Relaxed structures from a DFT study of Si(OEt)4 adsorbed on bare α-Al2O3(0001)

They can include metastable forms and reference structures, such as a clean host or a free molecule. Learned potentials proposed many of the starting structures, and made any amorphous part.

A slab (Al56C8H20O88Si), relaxed in r2SCAN+rVV10 with the first 35 atoms held:
173
Lattice="12.5758 0 0 -6.2879 10.891 0 0 0 31" pbc="T T F"
Al 0.001 0 5
Al 8.085 1.556 5
Al 3.594 3.112 5
Al -0.897 4.668 5
Al 7.187 6.224 5
Al 2.696 7.78 5
Al -1.796 9.335 5
O 11.002 0.59 5.137
O 1.299 1.069 5.137
O 3.871 1.453 5.137
O 6.511 2.146 5.137
O 9.383 2.625 5.137
O -0.621 3.009 5.137
O 2.019 3.702 5.137
O 4.892 4.181 5.137
O 7.464 4.565 5.137
O -2.472 5.258 5.137
O 0.401 5.737 5.137
O 2.972 6.121 5.137
O 5.612 6.814 5.137
O -4.091 7.293 5.137
O -1.519 7.677 5.137
O 1.121 8.369 5.137
O 3.994 8.848 5.137
O 6.565 9.233 5.137
O -3.37 9.925 5.137
O -0.498 10.404 5.137
O 2.074 10.789 5.137
Al 5.391 1.038 6.002
Al 0.899 2.594 6.002
Al 8.984 4.149 6.002
Al 4.492 5.705 6.002
Al 0.001 7.261 6.002
Al -4.49 8.817 6.002
Al 3.594 10.373 6.002
Al 2.696 0.522 6.284
Al 10.782 2.075 6.284
Al 6.287 3.631 6.284
Al 1.798 5.184 6.285
Al -2.694 6.742 6.283
Al 5.39 8.297 6.283
Al 0.898 9.855 6.284
O 4.276 0.06 7.283
O 6.795 0.558 7.284
O 9.59 0.935 7.287
O -0.219 1.618 7.28
O 2.3 2.117 7.275
O 5.104 2.487 7.279
O 7.871 3.176 7.282
O 10.379 3.675 7.278
O 0.61 4.049 7.28
O 3.382 4.734 7.276
O 5.897 5.229 7.28
O 8.694 5.606 7.285
O -1.115 6.282 7.287
O 1.4 6.785 7.282
O 4.206 7.162 7.283
O 6.975 7.843 7.28
O -3.085 8.339 7.284
O -0.286 8.709 7.28
O 2.48 9.396 7.287
O 4.998 9.896 7.284
O -4.777 10.263 7.276
Al 0.009 0.005 8.172
Al 8.079 1.562 8.181
Al 3.592 3.115 8.171
Al -0.899 4.66 8.18
Al 7.182 6.227 8.177
Al 2.696 7.773 8.178
Al -1.789 9.336 8.175
Al 5.385 1.039 8.595
Al 0.902 2.596 8.61
Al 8.983 4.153 8.573
Al 4.491 5.701 8.594
Al 0.001 7.255 8.575
Al -4.486 8.818 8.568
Al 3.594 10.374 8.57
O 8.384 0.101 9.498
O 11.168 0.471 9.481
O 1.117 0.957 9.451
O 3.871 1.665 9.47
O 6.691 2.032 9.473
O 9.2 2.546 9.492
O -0.624 3.231 9.455
O 2.207 3.597 9.457
O 4.713 4.079 9.466
O 7.482 4.771 9.486
O -2.311 5.138 9.494
O 0.219 5.648 9.491
O 2.977 6.336 9.47
O 5.793 6.704 9.469
O 8.303 7.214 9.491
O -1.497 7.877 9.488
O 1.282 8.249 9.494
O 3.808 8.768 9.49
O 6.593 9.432 9.491
O -3.206 9.807 9.486
O -0.681 10.301 9.468
Al 2.688 0.55 10.471
Al 10.805 2.083 10.47
Al 6.271 3.627 10.471
Al 1.803 5.161 10.475
Al -2.687 6.739 10.487
Al 5.392 8.295 10.476
Al 0.889 9.86 10.485
Al 0.016 0.027 10.751
Al 8.079 1.562 10.768
Al 3.576 3.109 10.752
Al -0.867 4.645 10.77
Al 7.177 6.222 10.759
Al 2.694 7.766 10.759
Al -1.795 9.349 10.752
O 6.952 0.457 11.632
O 9.612 1.151 11.628
O -0.368 1.555 11.578
O 2.455 2.018 11.637
O 5.103 2.698 11.622
O 7.675 3.085 11.627
O -2.009 3.556 11.638
O 0.645 4.216 11.62
Al 8.984 4.154 11.644
O 3.209 4.646 11.601
O 6.06 5.115 11.616
O 8.702 5.817 11.622
O -1.291 6.178 11.625
O 1.581 6.659 11.64
O 4.217 7.362 11.618
O 6.778 7.744 11.627
O -2.906 8.234 11.623
Al -4.492 8.815 11.621
O -0.283 8.929 11.636
O 2.291 9.298 11.623
O 5.181 9.794 11.616
Al 3.594 10.373 11.63
O -4.761 10.487 11.634
O -2.191 10.88 11.593
Al 0.001 7.262 11.67
Al 5.384 1.049 11.884
Al 4.497 5.71 11.869
Al 0.902 2.587 12.108
H -1.314 2.424 13.549
H 2.887 0.191 13.574
H 2.176 5.093 13.681
H 4.796 4.956 13.81
H 5.409 0.009 13.931
H 12.034 0.069 13.852
H 4.79 1.742 13.934
O 0.706 2.457 14
H 4.04 6.619 14.003
C 4.782 0.759 14.434
C -0.706 2.135 14.404
C 4.139 5.606 14.414
C 3.363 0.235 14.554
C 2.789 4.938 14.57
C 11.743 0.67 14.715
O 3.027 3.533 14.748
H 10.695 0.458 14.947
H -2.916 10.124 14.987
Si 1.894 2.473 15.186
H -0.917 2.772 15.259
H 5.24 0.926 15.411
O 2.58 1.044 15.447
H 2.264 5.336 15.446
H 4.678 5.698 15.357
H 12.346 0.384 15.579
O 1.09 2.907 16.522
C 1.678 2.837 17.828
H 2.771 2.872 17.751
H 1.574 0.698 18.003
H 1.353 3.731 18.365
C 1.233 1.582 18.543
H 0.145 1.552 18.614
H 1.647 1.555 19.553

A slab (Al56C8H20O88Si), relaxed in r2SCAN+rVV10 with the first 35 atoms held:
173
Lattice="12.5758 0 0 -6.2879 10.891 0 0 0 31" pbc="T T F"
Al 0.001 0 5
Al 8.085 1.556 5
Al 3.594 3.112 5
Al -0.897 4.668 5
Al 7.187 6.224 5
Al 2.696 7.78 5
Al -1.796 9.335 5
O 11.002 0.59 5.137
O 1.299 1.069 5.137
O 3.871 1.453 5.137
O 6.511 2.146 5.137
O 9.383 2.625 5.137
O -0.621 3.009 5.137
O 2.019 3.702 5.137
O 4.892 4.181 5.137
O 7.464 4.565 5.137
O -2.472 5.258 5.137
O 0.401 5.737 5.137
O 2.972 6.121 5.137
O 5.612 6.814 5.137
O -4.091 7.293 5.137
O -1.519 7.677 5.137
O 1.121 8.369 5.137
O 3.994 8.848 5.137
O 6.565 9.233 5.137
O -3.37 9.925 5.137
O -0.498 10.404 5.137
O 2.074 10.789 5.137
Al 5.391 1.038 6.002
Al 0.899 2.594 6.002
Al 8.984 4.149 6.002
Al 4.492 5.705 6.002
Al 0.001 7.261 6.002
Al -4.49 8.817 6.002
Al 3.594 10.373 6.002
Al 2.696 0.523 6.283
Al 10.779 2.074 6.281
Al 6.288 3.63 6.285
Al 1.797 5.186 6.287
Al -2.692 6.74 6.284
Al 5.387 8.299 6.281
Al 0.903 9.854 6.287
O 4.27 0.054 7.298
O 6.781 0.562 7.28
O 9.589 0.933 7.272
O -0.211 1.626 7.263
O 2.303 2.117 7.281
O 5.094 2.489 7.289
O 7.862 3.176 7.28
O 10.378 3.679 7.273
O 0.614 4.054 7.281
O 3.38 4.731 7.281
O 5.892 5.224 7.281
O 8.692 5.611 7.288
O -1.106 6.289 7.285
O 1.409 6.788 7.298
O 4.206 7.15 7.279
O 6.977 7.833 7.281
O -3.082 8.341 7.29
O -0.28 8.714 7.292
O 2.479 9.394 7.282
O 5.003 9.888 7.274
O -4.776 10.264 7.271
Al -0.001 0.016 8.152
Al 8.082 1.552 8.171
Al 3.584 3.116 8.186
Al -0.901 4.666 8.172
Al 7.175 6.215 8.186
Al 2.711 7.781 8.192
Al -1.781 9.328 8.196
Al -4.488 8.816 8.533
Al 5.38 1.037 8.582
Al 0.9 2.6 8.606
Al 8.983 4.156 8.581
Al 4.483 5.7 8.573
Al 0.02 7.261 8.588
Al 3.589 10.369 8.605
O 11.192 0.486 9.416
O 1.111 0.965 9.448
O -0.624 3.229 9.446
O 8.354 0.112 9.459
O 3.874 1.655 9.499
O 6.663 2.031 9.488
O 9.187 2.535 9.458
O 2.204 3.595 9.47
O 4.702 4.1 9.498
O 7.477 4.782 9.479
O -2.295 5.155 9.471
O 0.228 5.65 9.505
O 3.001 6.314 9.512
O 5.776 6.687 9.481
O 8.304 7.237 9.513
O -1.482 7.882 9.493
O 1.302 8.262 9.52
O 3.805 8.73 9.451
O 6.613 9.415 9.476
O -3.236 9.786 9.525
O -0.693 10.319 9.504
Al 10.772 2.066 10.427
Al 2.661 0.544 10.498
Al 6.279 3.627 10.482
Al 1.793 5.166 10.511
Al -2.672 6.729 10.497
Al 5.376 8.302 10.462
Al 0.946 9.87 10.518
Al 12.559 0.015 10.711
Al 8.095 1.545 10.75
Al 3.55 3.102 10.779
Al -0.877 4.638 10.751
Al 7.185 6.22 10.782
Al 2.714 7.822 10.794
Al -1.774 9.339 10.792
Al -4.477 8.821 11.364
O 5.143 9.786 11.512
O 6.971 0.455 11.636
O 9.61 1.144 11.582
O -0.444 1.52 11.575
O 2.415 2.013 11.637
O 5.089 2.702 11.631
O 7.676 3.071 11.613
O -2.025 3.552 11.585
O 0.617 4.194 11.644
O 6.067 5.108 11.63
Al 4.484 5.698 11.621
O 8.714 5.796 11.621
O -1.281 6.165 11.639
O 1.595 6.679 11.648
O 4.228 7.368 11.641
O 6.786 7.761 11.603
O -2.902 8.218 11.615
O -0.246 8.926 11.646
O -4.796 10.48 11.607
O -2.209 10.868 11.638
Al 5.389 1.043 11.675
O 3.18 4.625 11.654
Al 0.01 7.256 11.69
O 2.381 9.368 11.671
Al 8.978 4.133 11.75
Al 0.841 2.542 12.07
Al 3.678 10.449 12.079
H 5.791 9.17 13.563
H 2.64 0.407 13.724
H -1.455 4.356 13.723
O 0.502 2.021 13.891
H 3.432 8.423 13.853
O 4.626 10.865 13.857
H 8.519 4.179 14.004
O 10.422 2.496 14.285
H 2.347 2.829 14.273
Si 11.589 1.407 14.415
C 5.184 9.578 14.371
C -1.975 3.895 14.565
C 2.41 0.725 14.742
C 1.725 2.062 14.74
H 9.286 5.597 14.738
C 4.044 8.662 14.727
C 9.234 4.508 14.77
H 4.46 7.718 15.087
H 5.801 9.816 15.236
H -4.497 10.862 15.231
H 3.343 0.809 15.305
H -1.361 4.022 15.465
H 3.411 9.086 15.509
H 1.413 2.39 15.729
H 8.792 4.188 15.716
O -0.606 1.132 15.978
H 10.036 0.49 16.421
C 10.965 0.767 16.932
H 10.317 2.774 17.361
H 5.041 10.775 17.464
C 10.716 1.908 17.891
H -0.933 2.201 18.386
H 9.994 1.611 18.653

A slab (Al56C8H20O88Si), relaxed in r2SCAN+rVV10 with the first 35 atoms held:
173
Lattice="12.5758 0 0 -6.2879 10.891 0 0 0 31" pbc="T T F"
Al 0.001 0 5
Al 8.085 1.556 5
Al 3.594 3.112 5
Al -0.897 4.668 5
Al 7.187 6.224 5
Al 2.696 7.78 5
Al -1.796 9.335 5
O 11.002 0.59 5.137
O 1.299 1.069 5.137
O 3.871 1.453 5.137
O 6.511 2.146 5.137
O 9.383 2.625 5.137
O -0.621 3.009 5.137
O 2.019 3.702 5.137
O 4.892 4.181 5.137
O 7.464 4.565 5.137
O -2.472 5.258 5.137
O 0.401 5.737 5.137
O 2.972 6.121 5.137
O 5.612 6.814 5.137
O -4.091 7.293 5.137
O -1.519 7.677 5.137
O 1.121 8.369 5.137
O 3.994 8.848 5.137
O 6.565 9.233 5.137
O -3.37 9.925 5.137
O -0.498 10.404 5.137
O 2.074 10.789 5.137
Al 5.391 1.038 6.002
Al 0.899 2.594 6.002
Al 8.984 4.149 6.002
Al 4.492 5.705 6.002
Al 0.001 7.261 6.002
Al -4.49 8.817 6.002
Al 3.594 10.373 6.002
Al 2.696 0.518 6.283
Al 10.78 2.074 6.284
Al 6.288 3.633 6.284
Al 1.8 5.186 6.283
Al -2.696 6.744 6.285
Al 5.391 8.296 6.285
Al 0.899 9.854 6.283
O 4.279 0.064 7.278
O 6.795 0.559 7.282
O 9.593 0.935 7.284
O -0.216 1.616 7.287
O 2.3 2.117 7.28
O 5.106 2.485 7.275
O 7.872 3.174 7.283
O 10.387 3.671 7.286
O 0.607 4.046 7.284
O 3.376 4.729 7.278
O 5.898 5.228 7.28
O 8.696 5.598 7.282
O -1.116 6.283 7.285
O 1.396 6.786 7.278
O 4.205 7.16 7.279
O 6.975 7.848 7.276
O -3.085 8.341 7.282
O -0.289 8.713 7.281
O 2.478 9.395 7.287
O 4.992 9.898 7.281
O -4.777 10.273 7.284
Al 8.082 1.557 8.176
Al 3.602 3.111 8.168
Al -0.9 4.668 8.182
Al 7.186 6.234 8.175
Al 2.696 7.77 8.177
Al -1.796 9.343 8.175
Al 6.288 10.884 8.18
Al 5.392 1.04 8.588
Al 0.902 2.591 8.571
Al 8.978 4.15 8.576
Al 4.495 5.704 8.609
Al -0.001 7.263 8.569
Al -4.489 8.818 8.597
Al 3.593 10.369 8.577
O 4.711 4.066 9.449
O 8.378 0.102 9.484
O 11.166 0.47 9.491
O 1.115 0.985 9.493
O 3.882 1.659 9.476
O 6.688 2.035 9.477
O 9.2 2.539 9.487
O -0.597 3.213 9.492
O 2.184 3.584 9.476
O 7.478 4.766 9.494
O -2.308 5.136 9.489
O 0.213 5.654 9.489
O 2.969 6.342 9.45
O 5.802 6.705 9.457
O 8.303 7.192 9.465
O -1.498 7.879 9.488
O 1.279 8.249 9.492
O 3.81 8.759 9.488
O 6.57 9.448 9.471
O -3.186 9.82 9.473
O -0.682 10.311 9.475
Al 2.705 0.519 10.477
Al 10.78 2.07 10.486
Al 6.269 3.649 10.475
Al 1.826 5.191 10.463
Al -2.712 6.752 10.474
Al 5.393 8.274 10.476
Al 0.897 9.854 10.477
Al 3.608 3.13 10.742
Al 8.076 1.562 10.754
Al -0.892 4.672 10.77
Al 7.157 6.224 10.76
Al 2.723 7.76 10.764
Al -1.801 9.348 10.755
Al 6.296 10.872 10.763
O 6.963 0.451 11.62
O 9.596 1.142 11.625
O -0.399 1.512 11.624
O 2.489 2.012 11.622
Al 0.901 2.591 11.65
O 5.114 2.7 11.629
O 7.679 3.087 11.624
O -2.014 3.559 11.627
O 0.636 4.26 11.627
O 3.223 4.661 11.569
O 6.033 5.127 11.633
O 8.69 5.824 11.631
O -1.307 6.196 11.621
O 1.578 6.669 11.625
Al -0.004 7.271 11.622
O 4.233 7.327 11.617
O 6.797 7.762 11.602
O -2.918 8.237 11.611
O -0.281 8.935 11.624
O 2.298 9.293 11.62
O 5.175 9.769 11.639
O -4.758 10.467 11.627
O -2.193 10.865 11.639
Al 8.984 4.161 11.671
Al 3.595 10.37 11.685
Al 5.391 1.042 11.816
Al -4.483 8.815 11.887
Al 4.481 5.698 12.115
H 2.214 5.684 13.464
H 6.487 3.571 13.569
H -4.182 7.694 13.713
H 2.819 3.29 13.837
H 5.821 8.018 13.764
H 6.585 1.091 13.959
O 4.211 5.589 14.001
H -4.781 9.413 14.028
H 4.921 1.763 14.212
C 2.765 5.369 14.346
C -4.727 8.372 14.387
C 5.957 1.747 14.575
C 6.538 3.142 14.571
C 6.459 7.823 14.629
C 2.513 3.923 14.672
H 1.44 3.792 14.833
O 6.58 6.407 14.831
H 7.584 3.12 14.888
Si 5.334 5.471 15.247
H 2.562 6.034 15.183
H -4.119 8.405 15.293
O 5.814 3.961 15.512
H 6.012 8.282 15.517
H 5.939 1.32 15.579
H 3.036 3.605 15.576
O 4.53 5.979 16.555
H 6.988 5.772 17.742
C 4.842 5.593 17.897
H 4.848 4.501 17.962
H 6.167 7.25 18.274
C 6.169 6.162 18.351
H 4.026 5.969 18.517
H 6.359 5.889 19.39

The free adsorbate (C8H20O4Si), relaxed in r2SCAN+rVV10:
33
C8H20O4Si
Si -0.258 0.208 -0.107
C -2.844 -1.691 -0.95
C -2.778 -0.179 -1.005
O -1.445 0.291 -1.211
H -2.282 -2.076 -0.097
H -2.426 -2.126 -1.86
H -3.881 -2.019 -0.855
H -3.176 0.257 -0.084
H -3.368 0.201 -1.842
C 2.001 3.216 -1.326
C 0.681 2.556 -1.005
O 0.924 1.205 -0.611
H 1.843 4.25 -1.636
H 2.654 3.211 -0.453
H 2.504 2.685 -2.135
H 0.171 3.089 -0.193
H 0.018 2.563 -1.876
C -0.723 -0.833 3.259
C -0.234 0.421 2.57
O -0.912 0.607 1.325
H -1.801 -0.782 3.416
H -0.498 -1.709 2.65
H -0.237 -0.948 4.23
H -0.44 1.306 3.179
H 0.849 0.373 2.408
C 2.714 -1.697 -0.57
C 1.254 -1.848 -0.936
O 0.422 -1.258 0.067
H 2.911 -2.153 0.401
H 3.345 -2.185 -1.316
H 2.983 -0.641 -0.522
H 1.054 -1.391 -1.912
H 0.976 -2.903 -1
